Relaxed point defects in Sc3GaO6 (Ia-3)

Each is one defect in a periodic cell, named by the atoms that it adds and removes. Nearby atoms may have rearranged, and its site needn't be the most stable one. Unless it was free, the lattice is the bulk crystal's, which may come from another functional.

Ga in place of one O atom (Ga9O47Sc24, charge +5), loosely relaxed in r2SCAN:
80
Lattice="0 0 -9.6995 0 9.6995 0 9.6995 0 0" pbc="T T T"
Sc 9.672 7.263 -9.337
O 8.485 1.535 -8.566
O 1.535 5.993 -8.624
O 5.94 6.433 -8.557
O 3.685 8.12 -8.599
O 8.132 8.536 -8.626
O 5.413 1.054 -8.504
O 1.03 3.29 -8.491
O 6.411 3.6 -8.441
O 1.169 8.627 -8.187
O 3.701 3.395 -8.126
O 8.507 5.945 -8.139
Ga 7.689 2.618 -7.284
Sc 5.229 5.08 -7.279
Ga 2.349 7.248 -7.29
Ga 7.326 7.28 -7.275
Sc 4.482 9.347 -7.275
Sc 9.322 9.675 -7.291
Ga 4.989 2.357 -7.248
Sc 0.351 4.938 -7.248
Ga 2.155 2.534 -7.141
O 3.644 5.912 -6.455
O 1.157 1.1 -6.399
O 6.044 8.58 -6.438
O 8.552 3.881 -6.281
O 3.762 1.471 -6.205
O 8.142 1.239 -5.987
O 5.844 3.301 -5.972
O 1.084 6.423 -6.022
O 8.618 8.171 -6.04
O 1.477 3.713 -5.869
O 6.386 6.019 -5.938
O 3.282 8.454 -5.928
Sc 4.841 7.238 -5.16
Sc 9.685 2.424 -5.11
Sc 7.297 9.341 -4.86
Sc 2.392 0.29 -4.841
Sc 7.239 4.522 -4.76
Sc 2.39 5.226 -4.829
Sc 9.674 7.265 -4.487
Sc 4.824 2.408 -4.321
O 6.394 1.145 -3.817
O 3.251 3.653 -3.763
O 1.531 8.507 -3.774
O 1.075 1.512 -3.651
O 8.119 6.011 -3.734
O 3.734 6.39 -3.702
O 5.966 8.114 -3.726
O 8.587 3.298 -3.643
O 3.652 1.038 -3.348
O 5.984 3.721 -3.263
O 1.139 5.92 -3.3
O 8.522 8.607 -3.314
Ga 7.345 2.36 -2.501
Sc 4.436 4.891 -2.479
Ga 2.388 7.226 -2.465
Sc 5.192 9.597 -2.51
Ga 2.373 2.399 -2.449
Sc 9.321 4.85 -2.402
Ga 7.279 7.262 -2.44
Sc 0.342 9.66 -2.441
O 3.659 8.537 -1.622
O 8.553 1.044 -1.532
O 1.127 3.725 -1.523
O 5.989 5.874 -1.533
O 6.013 1.461 -1.349
O 3.707 3.304 -1.23
O 8.586 6.389 -1.16
O 1.06 8.099 -1.202
O 8.064 3.638 -1.052
O 3.254 5.975 -1.107
O 6.377 8.474 -1.142
O 1.632 1.158 -1.005
Sc 9.669 2.396 -0.378
Sc 4.826 7.233 -0.432
Sc 5.174 2.667 -0.154
Sc 7.248 0.272 -0.08
Sc 2.353 9.18 -0.148
Sc 2.362 4.453 -0.041
Sc 7.304 5.253 -0.025

Ga in place of one O atom (Ga9O47Sc24, charge +2, atomic moments summing to 0.7 μB), loosely relaxed in r2SCAN:
80
Lattice="0 0 -9.6995 0 9.6995 0 9.6995 0 0" pbc="T T T"
Sc 2.426 4.476 -9.68
Sc 4.895 2.452 -9.478
Sc 0.007 7.282 -9.345
O 3.539 1.047 -8.659
O 6.451 3.705 -8.591
O 1.501 5.984 -8.597
O 5.963 6.453 -8.555
O 3.682 7.968 -8.6
O 8.149 8.535 -8.601
O 8.625 1.531 -8.521
O 1.04 3.332 -8.475
O 3.81 3.753 -8.216
O 8.505 5.962 -8.142
O 1.172 8.618 -8.15
O 5.98 1.217 -8.005
Sc 4.614 9.342 -7.464
Ga 7.358 2.447 -7.321
Sc 5.237 4.967 -7.337
Ga 2.38 7.236 -7.288
Ga 7.318 7.254 -7.261
Sc 9.319 9.663 -7.259
Sc 0.271 4.912 -7.223
Ga 2.027 2.521 -7.12
Ga 4.334 2.147 -6.792
O 8.413 3.754 -6.365
O 3.661 5.937 -6.402
O 6.081 8.52 -6.404
O 1.127 1.056 -6.309
O 5.709 3.288 -6.009
O 1.09 6.43 -6.015
O 8.619 8.141 -6.005
O 3.353 8.57 -6.005
O 8.114 1.161 -5.943
O 6.387 5.993 -5.929
O 1.311 3.743 -5.8
Sc 4.845 7.25 -5.184
Sc 9.591 2.387 -5.11
Sc 2.423 0.293 -4.826
Sc 7.232 4.505 -4.806
Sc 2.408 5.219 -4.835
Sc 7.273 9.326 -4.842
Sc 9.691 7.274 -4.47
Sc 4.927 2.426 -4.224
O 3.287 3.659 -3.767
O 8.149 6.003 -3.766
O 1.565 8.528 -3.773
O 6.467 1.159 -3.684
O 1.097 1.536 -3.65
O 3.742 6.399 -3.678
O 5.948 8.133 -3.674
O 8.572 3.299 -3.631
O 3.694 1.042 -3.362
O 1.168 5.95 -3.288
O 8.537 8.604 -3.289
O 6.034 3.768 -3.231
Ga 2.381 2.432 -2.428
Ga 7.333 2.403 -2.376
Sc 4.45 4.871 -2.428
Sc 9.342 4.856 -2.409
Ga 2.409 7.259 -2.409
Ga 7.29 7.27 -2.421
Sc 5.232 9.642 -2.413
Sc 0.379 9.681 -2.406
O 6.015 5.924 -1.57
O 3.68 8.584 -1.57
O 8.562 1.062 -1.51
O 1.166 3.763 -1.516
O 5.989 1.518 -1.173
O 3.738 3.28 -1.219
O 8.609 6.403 -1.175
O 1.102 8.143 -1.173
O 1.571 1.175 -1.065
O 8.168 3.666 -1.067
O 3.275 5.985 -1.097
O 6.401 8.521 -1.071
Sc 0.007 2.414 -0.36
Sc 4.844 7.228 -0.428
Sc 7.312 0.352 -0.004
Sc 7.28 5.222 -0.018
Sc 2.439 9.332 -0.004

Ga in place of one O atom (Ga9O47Sc24, charge +4, atomic moments summing to 0.7 μB), loosely relaxed in r2SCAN:
80
Lattice="0 0 -9.6995 0 9.6995 0 9.6995 0 0" pbc="T T T"
Sc 4.923 2.488 -9.515
Sc 9.685 7.268 -9.341
O 0.986 3.356 -8.578
O 6.365 3.699 -8.576
O 1.511 5.986 -8.608
O 3.679 8.006 -8.615
O 8.149 8.538 -8.595
O 8.597 1.529 -8.543
O 5.943 6.455 -8.55
O 3.324 1.147 -8.337
O 8.499 5.95 -8.141
O 1.171 8.596 -8.138
O 3.71 3.589 -7.954
O 5.894 1.246 -7.919
Ga 2.035 2.418 -7.393
Sc 4.584 9.279 -7.441
Ga 7.43 2.456 -7.323
Sc 5.218 5.027 -7.302
Ga 2.353 7.231 -7.291
Ga 7.327 7.255 -7.256
Sc 9.332 9.656 -7.255
Sc 0.3 4.901 -7.249
Ga 4.55 2.202 -6.904
O 1.218 1.069 -6.356
O 8.456 3.769 -6.368
O 3.658 6.001 -6.422
O 6.083 8.534 -6.396
O 1.493 3.659 -5.958
O 1.085 6.394 -6.013
O 8.628 8.144 -6.007
O 3.389 8.625 -5.967
O 8.169 1.177 -5.942
O 5.74 3.274 -5.943
O 6.38 5.984 -5.925
Sc 4.861 7.262 -5.153
Sc 9.67 2.415 -5.148
Sc 2.412 5.198 -4.853
Sc 2.377 0.271 -4.783
Sc 7.264 4.505 -4.795
Sc 7.31 9.334 -4.829
Sc 9.685 7.252 -4.474
Sc 4.937 2.461 -4.173
O 8.138 6.004 -3.761
O 1.552 8.504 -3.757
O 6.461 1.165 -3.683
O 1.081 1.519 -3.651
O 8.606 3.303 -3.657
O 3.288 3.654 -3.732
O 3.737 6.394 -3.686
O 5.964 8.14 -3.673
O 3.692 1.047 -3.387
O 1.168 5.928 -3.304
O 8.543 8.592 -3.288
O 6.048 3.774 -3.197
Ga 2.371 2.426 -2.44
Ga 7.35 2.404 -2.401
Sc 4.453 4.903 -2.424
Sc 9.333 4.865 -2.415
Ga 2.4 7.252 -2.418
Ga 7.293 7.267 -2.421
Sc 5.224 9.629 -2.428
Sc 0.361 9.666 -2.41
O 1.162 3.76 -1.552
O 6.01 5.932 -1.56
O 3.667 8.603 -1.563
O 8.542 1.048 -1.527
O 3.736 3.32 -1.153
O 8.602 6.398 -1.17
O 1.097 8.152 -1.156
O 1.597 1.185 -1.056
O 5.957 1.493 -1.144
O 8.135 3.661 -1.077
O 3.267 6.004 -1.102
O 6.401 8.515 -1.083
Sc 9.672 2.421 -0.409
Sc 4.848 7.244 -0.438
Sc 7.323 0.318 -0.037
Sc 2.359 4.508 -0.047
Sc 7.278 5.228 -0.017
Sc 2.395 9.311 -0.014

One O vacancy (Ga16O95Sc48, charge +2), loosely relaxed in r2SCAN:
159
Lattice="-9.6995 -9.6995 0 -9.6995 0 -9.6995 0 -9.6995 -9.6995" pbc="T T T"
O -11.23 -10.862 -18.29
O -13.468 -13.013 -18.224
O -15.769 -15.649 -17.847
Ga -17.164 -16.891 -17.136
Sc -14.213 -14.548 -16.972
Ga -12.127 -12.131 -16.973
Sc -10.045 -9.706 -16.97
O -15.718 -13.445 -16.103
O -13.363 -10.803 -16.1
O -8.401 -8.572 -16.088
O -13.574 -16.206 -15.71
O -17.81 -15.72 -15.676
O -10.782 -11.248 -15.718
O -13.012 -13.418 -15.644
O -11.18 -8.53 -15.625
Sc -14.542 -12.12 -14.915
Sc -9.685 -7.254 -14.895
Sc -12.11 -14.916 -14.559
Sc -16.958 -14.174 -14.554
Sc -12.114 -10.062 -14.546
Sc -7.361 -9.445 -14.484
Sc -9.727 -12.152 -14.189
Sc -14.423 -16.908 -14.031
O -16.085 -15.746 -13.463
O -11.255 -13.398 -13.472
O -8.174 -10.898 -13.459
O -12.981 -8.526 -13.452
O -12.937 -18.224 -13.422
O -10.79 -16.103 -13.375
O -15.631 -13.009 -13.378
O -13.451 -11.248 -13.38
O -8.605 -8.166 -13.363
O -10.77 -6.395 -13.371
O -5.968 -8.657 -13.226
O -13.352 -15.622 -12.963
O -18.212 -13.466 -12.992
O -8.526 -13.457 -12.999
O -10.868 -10.806 -12.997
Ga -12.072 -16.994 -12.092
Sc -14.932 -14.531 -12.107
Sc -10.06 -14.55 -12.128
Ga -16.967 -12.123 -12.119
Ga -12.121 -12.124 -12.128
Ga -7.265 -12.139 -12.108
Sc -14.176 -9.692 -12.123
Sc -9.355 -9.709 -12.096
Sc -4.457 -9.72 -12.13
Ga -12.124 -7.267 -12.116
Ga -7.304 -7.254 -12.13
Sc -10.063 -4.842 -12.112
O -8.52 -15.644 -11.269
O -13.373 -13.469 -11.26
O -6.01 -10.769 -11.273
O -10.846 -18.323 -11.232
O -15.714 -10.783 -11.232
O -10.863 -8.606 -11.247
O -8.532 -5.936 -11.242
O -10.786 -12.999 -10.878
O -8.592 -11.247 -10.875
O -3.752 -8.156 -10.871
O -13.463 -8.15 -10.85
O -5.944 -6.425 -10.889
O -11.243 -15.722 -10.793
O -16.098 -13.386 -10.791
O -6.39 -13.366 -10.796
O -18.291 -11.241 -10.838
O -12.991 -10.871 -10.793
O -3.286 -10.867 -10.786
O -8.127 -8.524 -10.81
O -11.25 -6.023 -10.779
O -10.785 -3.302 -10.85
Sc -9.71 -16.973 -10.093
Sc -14.524 -12.146 -10.106
Sc -4.834 -12.116 -10.064
Sc -9.694 -7.271 -10.06
Sc -7.284 -14.876 -9.735
Sc -12.114 -14.18 -9.699
Sc -16.984 -10.069 -9.693
Sc -7.255 -10.05 -9.699
Sc -12.105 -9.336 -9.712
Sc -2.414 -9.335 -9.682
Sc -7.271 -5.229 -9.691
Sc -12.128 -4.492 -9.689
Sc -9.69 -12.107 -9.344
Sc -14.547 -7.272 -9.304
Sc -4.835 -7.271 -9.329
Sc -9.704 -2.435 -9.321
O -8.689 -16.024 -8.582
O -8.141 -13.355 -8.607
O -15.64 -11.305 -8.567
O -11.235 -10.863 -8.608
O -6.383 -8.519 -8.603
O -13.022 -6.037 -8.58
O -3.285 -6.009 -8.602
O -8.163 -3.698 -8.61
O -13.444 -12.986 -8.537
O -5.924 -11.233 -8.537
O -1.056 -8.155 -8.517
O -10.794 -8.145 -8.53
O -8.603 -6.406 -8.521
O -16.093 -8.537 -8.371
O -10.861 -13.443 -8.152
O -8.515 -10.775 -8.159
O -13.379 -8.638 -8.152
O -3.655 -8.596 -8.136
O -6.009 -5.93 -8.145
O -10.877 -3.76 -8.135
O -8.5 -1.105 -8.117
Sc -14.8 -9.915 -7.42
Sc -9.343 -14.489 -7.261
Ga -12.081 -12.135 -7.27
Ga -7.263 -12.101 -7.28
Sc -10.049 -9.696 -7.276
Sc -5.201 -9.69 -7.27
Ga -12.116 -7.302 -7.277
Ga -7.265 -7.273 -7.264
Ga -2.398 -7.263 -7.27
Sc -9.341 -4.863 -7.273
Sc -4.469 -4.839 -7.277
Ga -7.29 -2.463 -7.289
O -13.318 -10.818 -6.391
O -8.521 -8.603 -6.386
O -10.906 -5.953 -6.399
O -1.143 -5.932 -6.387
O -6.013 -3.691 -6.404
O -8.591 -12.993 -6.007
O -10.754 -11.248 -6.01
O -5.932 -8.141 -6.015
O -3.735 -6.397 -6.019
O -8.598 -3.288 -6.021
O -6.387 -10.862 -5.942
O -11.245 -8.532 -5.943
O -8.16 -6.008 -5.931
O -3.289 -3.681 -5.935
O -6.287 -1.027 -5.948
Sc -9.691 -7.279 -5.205
Sc -4.809 -2.421 -5.187
Sc -12.074 -10.071 -4.833
Sc -7.26 -9.33 -4.844
Sc -2.412 -5.213 -4.84
Sc -7.267 -4.474 -4.843
Sc -9.676 -12.126 -4.466
Sc -4.834 -7.27 -4.485
O -6.381 -6.006 -3.758
O -8.123 -10.871 -3.736
O -8.598 -8.151 -3.661
O -1.537 -3.674 -3.748
O -5.933 -3.284 -3.678
O -3.72 -1.546 -3.672
O -10.836 -10.791 -3.284
O -6.006 -8.597 -3.295
O -3.665 -5.939 -3.293
Sc -9.306 -9.702 -2.414
Ga -7.251 -7.266 -2.429
Sc -5.195 -4.85 -2.421
Ga -2.399 -2.429 -2.411
O -3.668 -3.755 -1.543
O -5.931 -6.393 -1.148
O -8.106 -8.519 -1.047

One Ga vacancy (Ga15O96Sc48, charge -3), relaxed in r2SCAN:
159
Lattice="-9.6995 -9.6995 0 -9.6995 0 -9.6995 0 -9.6995 -9.6995" pbc="T T T"
O -11.267 -10.892 -18.316
O -13.43 -12.971 -18.232
O -15.558 -15.379 -18.132
Sc -14.179 -14.545 -16.997
Ga -12.125 -12.124 -16.974
Sc -10.071 -9.704 -16.952
O -15.703 -13.464 -16.069
O -13.394 -10.787 -16.087
O -8.693 -8.87 -15.816
O -13.464 -16.07 -15.703
O -10.819 -11.278 -15.717
O -11.355 -8.544 -15.677
O -15.38 -18.131 -15.557
O -12.982 -13.356 -15.633
O -18.13 -15.559 -15.382
Sc -14.548 -12.131 -14.904
Sc -9.677 -7.321 -14.905
Sc -12.134 -10.066 -14.551
Sc -7.228 -9.344 -14.571
Sc -12.131 -14.904 -14.548
Sc -16.998 -14.179 -14.545
Sc -14.545 -16.997 -14.178
Sc -9.682 -12.095 -14.185
O -16.07 -15.703 -13.463
O -11.244 -13.359 -13.453
O -13.017 -8.539 -13.452
O -12.971 -18.232 -13.43
O -10.787 -16.087 -13.394
O -15.633 -12.982 -13.356
O -13.453 -11.245 -13.359
O -8.115 -10.879 -13.421
O -10.828 -6.435 -13.37
O -8.57 -8.121 -13.307
O -13.357 -15.633 -12.983
O -8.539 -13.452 -13.017
O -18.232 -13.43 -12.97
O -10.852 -10.772 -12.997
O -6.006 -8.572 -12.894
Sc -10.065 -4.867 -12.153
Ga -12.125 -16.974 -12.125
Sc -10.066 -14.55 -12.134
Sc -14.904 -14.548 -12.131
Ga -16.974 -12.125 -12.124
Ga -12.111 -12.111 -12.111
Ga -7.275 -12.124 -12.124
Sc -14.184 -9.682 -12.095
Sc -9.302 -9.68 -12.116
Sc -4.484 -9.699 -12.115
Ga -12.124 -7.275 -12.124
Ga -7.259 -7.266 -12.119
O -8.544 -15.677 -11.356
O -10.892 -18.316 -11.267
O -15.717 -10.82 -11.279
O -13.359 -13.453 -11.245
O -6.011 -10.797 -11.231
O -10.852 -8.607 -11.24
O -8.52 -5.929 -11.242
O -10.772 -12.997 -10.852
O -18.316 -11.267 -10.892
O -8.607 -11.241 -10.852
O -3.763 -8.162 -10.855
O -13.421 -8.115 -10.879
O -5.93 -6.386 -10.86
O -10.796 -3.305 -10.889
O -11.279 -15.716 -10.82
O -16.087 -13.394 -10.786
O -6.435 -13.37 -10.828
O -12.997 -10.852 -10.772
O -3.305 -10.89 -10.797
O -11.232 -6.011 -10.797
O -8.148 -8.524 -10.743
Sc -9.704 -16.951 -10.072
Sc -4.867 -12.153 -10.065
Sc -14.55 -12.134 -10.066
Sc -9.691 -7.272 -10.066
Sc -7.322 -14.905 -9.678
Sc -12.095 -14.184 -9.682
Sc -16.951 -10.071 -9.704
Sc -7.272 -10.066 -9.691
Sc -12.116 -9.302 -9.68
Sc -2.418 -9.344 -9.701
Sc -7.268 -5.213 -9.701
Sc -12.115 -4.484 -9.698
Sc -9.68 -12.116 -9.302
Sc -4.848 -7.281 -9.335
Sc -14.572 -7.228 -9.344
Sc -9.701 -2.418 -9.344
O -15.817 -8.691 -8.868
O -8.871 -15.816 -8.693
O -8.121 -13.307 -8.57
O -11.241 -10.852 -8.607
O -6.396 -8.527 -8.6
O -12.894 -6.006 -8.572
O -3.307 -6.029 -8.62
O -8.162 -3.688 -8.619
O -13.452 -13.017 -8.539
O -15.677 -11.355 -8.544
O -5.929 -11.242 -8.52
O -1.086 -8.179 -8.546
O -10.744 -8.148 -8.525
O -8.6 -6.396 -8.527
O -3.688 -8.619 -8.163
O -6.022 -5.948 -8.153
O -10.855 -3.763 -8.162
O -8.546 -1.086 -8.179
O -10.879 -13.421 -8.115
O -8.525 -10.744 -8.148
O -13.307 -8.57 -8.121
Ga -12.124 -12.124 -7.275
Ga -7.266 -12.119 -7.259
Sc -14.905 -9.677 -7.321
Sc -10.066 -9.691 -7.272
Sc -5.213 -9.701 -7.268
Ga -12.12 -7.259 -7.266
Ga -7.274 -7.274 -7.274
Ga -2.43 -7.29 -7.283
Sc -4.483 -4.857 -7.278
Sc -9.335 -4.848 -7.281
Ga -7.283 -2.429 -7.29
Sc -9.344 -14.572 -7.228
O -13.37 -10.828 -6.435
O -8.527 -8.6 -6.396
O -1.242 -5.979 -6.429
O -10.861 -5.93 -6.387
O -6.024 -3.805 -6.4
O -8.572 -12.894 -6.005
O -10.797 -11.231 -6.011
O -5.948 -8.153 -6.022
O -3.805 -6.4 -6.024
O -8.62 -3.307 -6.029
O -6.429 -1.242 -5.979
O -6.387 -10.86 -5.93
O -11.242 -8.52 -5.929
O -8.153 -6.022 -5.948
O -3.308 -3.697 -5.942
Sc -9.701 -7.268 -5.213
Sc -4.869 -2.433 -5.247
Sc -12.153 -10.065 -4.867
Sc -2.433 -5.247 -4.869
Sc -7.278 -4.483 -4.857
Sc -7.281 -9.335 -4.848
Sc -9.699 -12.115 -4.484
Sc -4.857 -7.278 -4.483
O -8.162 -10.855 -3.763
O -6.401 -6.024 -3.806
O -1.552 -3.697 -3.777
O -8.619 -8.163 -3.688
O -5.942 -3.308 -3.697
O -3.777 -1.552 -3.697
O -10.89 -10.797 -3.305
O -6.029 -8.62 -3.307
O -3.697 -5.942 -3.308
Sc -9.344 -9.701 -2.418
Ga -7.29 -7.283 -2.43
Sc -5.247 -4.869 -2.433
Ga -2.438 -2.438 -2.438
O -3.697 -3.777 -1.552
O -5.979 -6.429 -1.242
O -8.179 -8.546 -1.086
